Relaxed structures from a DFT study of these cases:
- an inhibitor layer of HCOOH (bound by HCOOH + OH* → CHO2* + H2O) on methylated amorphous SiO2 (a model of SiOCH), with 2.8 Si-CH3 and 1.4 OH per nm²
- a full inhibitor layer of HCOOH (bound by HCOOH + OH* → CHO2* + H2O) on methylated amorphous SiO2 (a model of SiOCH), with 2.8 Si-CH3 and 1.4 OH per nm²

They can include metastable forms and reference structures, such as a clean host or a free molecule. Learned potentials proposed many of the starting structures, and made any amorphous part.

A slab (C5H20O57Si29), relaxed in r2SCAN+rVV10 with the first 34 atoms held:
111
Lattice="12.0481 0 0 -0.1842 12.0409 0 0 0 27.5" pbc="T T F"
H 6.495 8.504 6
H 1.397 2.37 6.221
H 5.891 4.253 6.189
H 11.44 11.547 6.235
O 0.269 11.591 6.618
O 0.771 2.226 6.933
O 8.161 3.645 7.092
H 10.633 4.226 7.212
Si 6.606 3.958 7.436
Si 6.571 8.685 7.449
Si 0.771 0.764 7.654
O 7.192 10.182 7.743
H 2.94 4.14 7.884
Si 9.444 3.98 8.027
O 5.941 2.668 8.148
O 7.549 7.546 8.092
O 5.076 8.57 8.086
O 2.237 0.405 8.21
O 6.488 5.182 8.481
O 9.145 0.083 8.704
O 11.695 0.874 8.784
O 9.067 5.368 8.81
O 3.884 10.753 8.875
O 9.703 2.679 8.951
Si 7.654 6.183 8.968
Si 7.948 10.878 9
Si 3.326 0.06 9.347
Si 10.2 1.178 9.301
Si 4.285 9.267 9.312
O 8.806 9.659 9.647
O 2.968 8.441 9.835
O 6.863 11.426 10.101
O 5.329 9.28 10.562
O 2.308 11.819 10.685
Si 3.014 4.296 9.331
O 3.005 5.891 9.467
O 4.475 1.164 9.66
Si 5.365 2.515 9.668
O 4.384 3.747 9.99
O 1.804 3.592 10.153
O 7.306 6.46 10.516
Si 2.85 7.023 10.579
O 6.541 2.63 10.803
O 10.324 1.09 10.906
Si 9.201 9.479 11.214
O 1.41 6.792 11.293
O 10.677 10.022 11.492
O 11.733 3.26 11.552
O 4.14 7.027 11.576
Si 1.308 3.307 11.672
O 9.018 7.965 11.718
Si 7.089 11.465 11.715
Si 10.472 2.335 11.927
O 9.043 3.153 11.883
Si 4.97 8.398 11.919
Si 7.575 2.411 12.032
Si 7.674 7.089 11.951
Si 2.007 0.285 12.139
O 7.933 0.846 12.061
O 8.176 10.352 12.098
O 1.968 1.921 12.22
O 0.311 11.822 12.302
O 6.412 7.963 12.516
O 1.692 4.57 12.645
O 5.862 11.268 12.745
Si 1.16 6.116 12.754
Si 11.449 10.6 12.786
O 3.985 9.23 12.883
O 8.003 5.959 13.032
O 2.759 11.588 13.227
O 0.277 9.348 13.296
O 10.768 1.813 13.423
O 11.697 6.118 13.354
O 7.057 2.761 13.53
H 9.2 3.89 13.727
O 1.929 7.16 13.748
O 10.41 11.233 13.894
Si 3.351 10.27 13.962
Si 1.138 8.47 14.356
Si 5.951 11.248 14.411
Si 10.271 0.684 14.457
O 9.164 4.269 14.616
Si 8.499 5.765 14.572
H 7.043 9.12 14.725
H 8.269 10.378 14.714
O 8.742 0.999 14.806
O 6.199 0.733 14.928
Si 7.348 1.868 14.899
Si 11.301 6.472 14.933
O 2.271 9.481 14.889
O 9.709 6.797 14.958
O 4.527 10.705 14.955
C 7.265 10.137 15.053
O 1.072 0.352 15.258
H 6.236 5.435 15.437
O 0.059 7.841 15.386
C 7.096 6.042 15.723
H 6.794 7.091 15.676
H 11.405 4.159 15.752
O 11.038 0.893 15.923
H 0.875 5.034 16.043
C 0.298 0.686 16.112
C 11.833 5.113 16.054
H 7.245 10.156 16.146
C 7.242 2.77 16.491
H 6.361 3.412 16.527
H 8.126 3.366 16.701
H 7.356 5.819 16.759
H 11.529 5.321 17.083
H 0.574 0.866 17.16
H 7.126 2.014 17.271
